Relaxed structures: Fm-3m MgO(100) on Amm2 La4O4Se3(100)

6 cells of MgO(100) on 2 of La4O4Se3(100), with [001] along [010]; the film is strained by +4.8% and −2.2% in the plane and −0.4% along its normal. The learned potential PET-MAD placed the film on the substrate, for up to three pairs of terminations. DFT then relaxed up to 6 Å on each side of the interface, with the rest of the substrate held and the rest of the film rigid, and the same atoms of each slab alone.

The interface (24 La, 54 Mg, 78 O and 18 Se atoms), relaxed in r2SCAN+rVV10:
174
Lattice="4.092 0 0 0 13.1573 0 0 0 60.48" pbc="T T F"
Se 0.004 4.23 7.916
La 2.042 6.56 8.2
O 4.091 7.724 8.15
La 2.044 2.468 9.816
O 0.001 1.398 10.011
O 2.045 7.853 10.129
La 4.089 9.019 10.077
Se 4.092 4.755 10.72
Se 2.048 11.379 10.825
La 4.091 0.333 12.038
O 2.045 1.597 12.104
La 2.046 6.714 12.218
O 4.09 8.06 12.194
Se 0 4.714 13.352
Se 2.046 11.293 13.352
O 0 1.182 14.295
O 2.046 7.76 14.295
La 2.046 2.442 14.357
La 0 9.021 14.357
La 0 0 16.376
O 2.046 1.143 16.376
Se 0 4.079 16.376
La 2.046 6.578 16.376
O 0 7.721 16.376
Se 2.046 10.658 16.376
La 2.046 2.442 18.395
La 0 9.021 18.395
O 0 1.182 18.456
O 2.046 7.76 18.456
Se 0 4.714 19.4
Se 2.046 11.293 19.4
La 0 0.24 20.643
O 2.046 1.531 20.643
La 2.046 6.819 20.643
O 0 8.11 20.643
Se 0 4.714 21.886
Se 2.046 11.293 21.886
O 0 1.182 22.83
O 2.046 7.76 22.83
La 2.046 2.442 22.891
La 0 9.021 22.891
La 0 0 24.91
O 2.046 1.143 24.91
Se 0 4.079 24.91
La 2.046 6.578 24.91
O 0 7.721 24.91
Se 2.046 10.658 24.91
La 2.046 2.442 26.929
La 0 9.021 26.929
O 0 1.182 26.991
O 2.046 7.76 26.991
Se 2.047 11.35 27.865
Se 0.001 4.613 28.029
La 0.002 0.178 29.11
O 0.001 8.135 29.143
O 2.049 1.518 29.164
La 2.047 6.855 29.229
Se 2.048 11.292 30.419
Se 0.003 4.759 30.519
O 2.047 7.914 31.232
O 0.005 1.268 31.279
La 2.051 2.405 31.322
La 0.001 9.009 31.397
Se 2.046 10.688 33.18
La 0.006 13.12 33.236
O 2.055 1.111 33.355
O 0.022 0.86 35.673
Mg 2.068 0.978 35.735
Mg 2.072 9.681 35.846
Mg 0.024 3.219 35.892
O 2.07 3.17 35.851
O 0.025 5.335 35.871
Mg 2.071 5.362 35.92
Mg 0.026 7.525 35.945
O 2.072 7.497 35.893
O 0.025 9.672 35.978
O 2.073 11.923 35.977
Mg 0.027 11.747 36.069
O 2.07 0.963 37.937
Mg 0.024 0.934 37.951
O 0.025 3.11 37.954
Mg 2.071 3.115 37.961
Mg 0.025 5.325 37.995
O 2.071 5.311 37.994
O 0.026 7.488 38.017
Mg 2.072 7.519 38.001
Mg 0.026 9.663 38.028
O 2.072 9.691 38.023
O 0.026 11.917 38.046
Mg 2.072 11.912 38.018
O 0.026 0.943 40.068
Mg 2.072 0.943 40.069
Mg 0.026 3.116 40.073
O 2.072 3.12 40.07
O 0.026 5.301 40.081
Mg 2.072 5.307 40.081
Mg 0.026 7.497 40.094
O 2.072 7.497 40.091
O 0.026 9.697 40.099
Mg 2.072 9.7 40.09
Mg 0.026 11.903 40.097
O 2.072 11.91 40.093
Mg 0.026 0.928 42.171
O 2.072 0.928 42.171
O 0.026 3.121 42.171
Mg 2.072 3.121 42.171
Mg 0.026 5.314 42.171
O 2.072 5.314 42.171
O 0.026 7.507 42.171
Mg 2.072 7.507 42.171
Mg 0.026 9.7 42.171
O 2.072 9.7 42.171
O 0.026 11.893 42.171
Mg 2.072 11.893 42.171
O 0.026 0.928 44.256
Mg 2.072 0.928 44.256
Mg 0.026 3.121 44.256
O 2.072 3.121 44.256
O 0.026 5.314 44.256
Mg 2.072 5.314 44.256
Mg 0.026 7.507 44.256
O 2.072 7.507 44.256
O 0.026 9.7 44.256
Mg 2.072 9.7 44.256
Mg 0.026 11.893 44.256
O 2.072 11.893 44.256
Mg 0.026 0.928 46.341
O 2.072 0.928 46.341
O 0.026 3.121 46.341
Mg 2.072 3.121 46.341
Mg 0.026 5.314 46.341
O 2.072 5.314 46.341
O 0.026 7.507 46.341
Mg 2.072 7.507 46.341
Mg 0.026 9.7 46.341
O 2.072 9.7 46.341
O 0.026 11.893 46.341
Mg 2.072 11.893 46.341
O 0.025 0.926 48.412
Mg 2.071 0.927 48.429
Mg 0.025 3.12 48.429
O 2.071 3.119 48.412
O 0.025 5.312 48.412
Mg 2.071 5.313 48.429
Mg 0.025 7.506 48.429
O 2.071 7.505 48.412
O 0.025 9.698 48.412
Mg 2.071 9.699 48.429
Mg 0.025 11.892 48.429
O 2.071 11.891 48.412
Mg 0.024 0.929 50.514
O 2.07 0.924 50.495
O 0.024 3.117 50.495
Mg 2.07 3.122 50.514
Mg 0.024 5.315 50.514
O 2.07 5.31 50.495
O 0.024 7.503 50.495
Mg 2.07 7.508 50.514
Mg 0.024 9.701 50.514
O 2.07 9.696 50.495
O 0.024 11.888 50.495
Mg 2.07 11.894 50.514
O 0.025 0.924 52.609
Mg 2.071 0.926 52.589
Mg 0.025 3.119 52.589
O 2.071 3.117 52.609
O 0.025 5.31 52.609
Mg 2.071 5.311 52.589
Mg 0.025 7.504 52.589
O 2.071 7.503 52.609
O 0.025 9.696 52.609
Mg 2.071 9.697 52.589
Mg 0.025 11.89 52.589
O 2.071 11.889 52.609

The strained slab of Fm-3m MgO(100) alone (54 Mg and 54 O atoms), relaxed in r2SCAN+rVV10:
108
Lattice="4.092 0 0 0 13.1573 0 0 0 30.24" pbc="T T F"
O 0.031 0.923 6.746
O 2.077 3.116 6.746
O 0.031 5.309 6.746
O 2.077 7.502 6.746
O 0.031 9.694 6.746
O 2.077 11.887 6.746
Mg 2.077 0.923 6.789
Mg 0.031 3.116 6.789
Mg 2.077 5.309 6.789
Mg 0.031 7.502 6.789
Mg 2.077 9.694 6.789
Mg 0.031 11.887 6.789
Mg 0.031 0.923 8.854
O 2.077 0.923 8.862
O 0.031 3.116 8.862
Mg 2.077 3.116 8.854
Mg 0.031 5.309 8.854
O 2.077 5.309 8.862
O 0.031 7.502 8.862
Mg 2.077 7.502 8.854
Mg 0.031 9.695 8.854
O 2.077 9.695 8.862
O 0.031 11.887 8.862
Mg 2.077 11.887 8.854
O 0.031 0.923 10.947
Mg 2.077 0.923 10.947
Mg 0.031 3.116 10.947
O 2.077 3.116 10.947
O 0.031 5.309 10.947
Mg 2.077 5.309 10.947
Mg 0.031 7.502 10.947
O 2.077 7.502 10.947
O 0.031 9.695 10.947
Mg 2.077 9.695 10.947
Mg 0.031 11.888 10.947
O 2.077 11.888 10.947
Mg 0.031 0.923 13.035
O 2.077 0.923 13.035
O 0.031 3.116 13.035
Mg 2.077 3.116 13.035
Mg 0.031 5.309 13.035
O 2.077 5.309 13.035
O 0.031 7.502 13.035
Mg 2.077 7.502 13.035
Mg 0.031 9.695 13.035
O 2.077 9.695 13.035
O 0.031 11.888 13.035
Mg 2.077 11.888 13.035
O 0.031 0.923 15.12
Mg 2.077 0.923 15.12
Mg 0.031 3.116 15.12
O 2.077 3.116 15.12
O 0.031 5.309 15.12
Mg 2.077 5.309 15.12
Mg 0.031 7.502 15.12
O 2.077 7.502 15.12
O 0.031 9.695 15.12
Mg 2.077 9.695 15.12
Mg 0.031 11.888 15.12
O 2.077 11.888 15.12
Mg 0.031 0.923 17.205
O 2.077 0.923 17.205
O 0.031 3.116 17.205
Mg 2.077 3.116 17.205
Mg 0.031 5.309 17.205
O 2.077 5.309 17.205
O 0.031 7.502 17.205
Mg 2.077 7.502 17.205
Mg 0.031 9.695 17.205
O 2.077 9.695 17.205
O 0.031 11.888 17.205
Mg 2.077 11.888 17.205
O 0.03 0.922 19.277
Mg 2.076 0.922 19.293
Mg 0.03 3.115 19.293
O 2.076 3.115 19.277
O 0.03 5.308 19.277
Mg 2.076 5.308 19.293
Mg 0.03 7.501 19.293
O 2.076 7.5 19.277
O 0.03 9.693 19.277
Mg 2.076 9.694 19.293
Mg 0.03 11.887 19.293
O 2.076 11.886 19.277
Mg 0.029 0.925 21.378
O 2.075 0.919 21.359
O 0.029 3.112 21.359
Mg 2.075 3.118 21.378
Mg 0.029 5.31 21.378
O 2.075 5.305 21.359
O 0.029 7.498 21.359
Mg 2.075 7.503 21.378
Mg 0.029 9.696 21.378
O 2.075 9.691 21.359
O 0.029 11.884 21.359
Mg 2.075 11.889 21.378
O 0.03 0.919 23.473
Mg 2.076 0.921 23.453
Mg 0.03 3.114 23.453
O 2.076 3.112 23.473
O 0.03 5.305 23.473
Mg 2.076 5.307 23.453
Mg 0.03 7.5 23.453
O 2.076 7.498 23.473
O 0.03 9.691 23.473
Mg 2.076 9.693 23.453
Mg 0.03 11.885 23.453
O 2.076 11.884 23.473
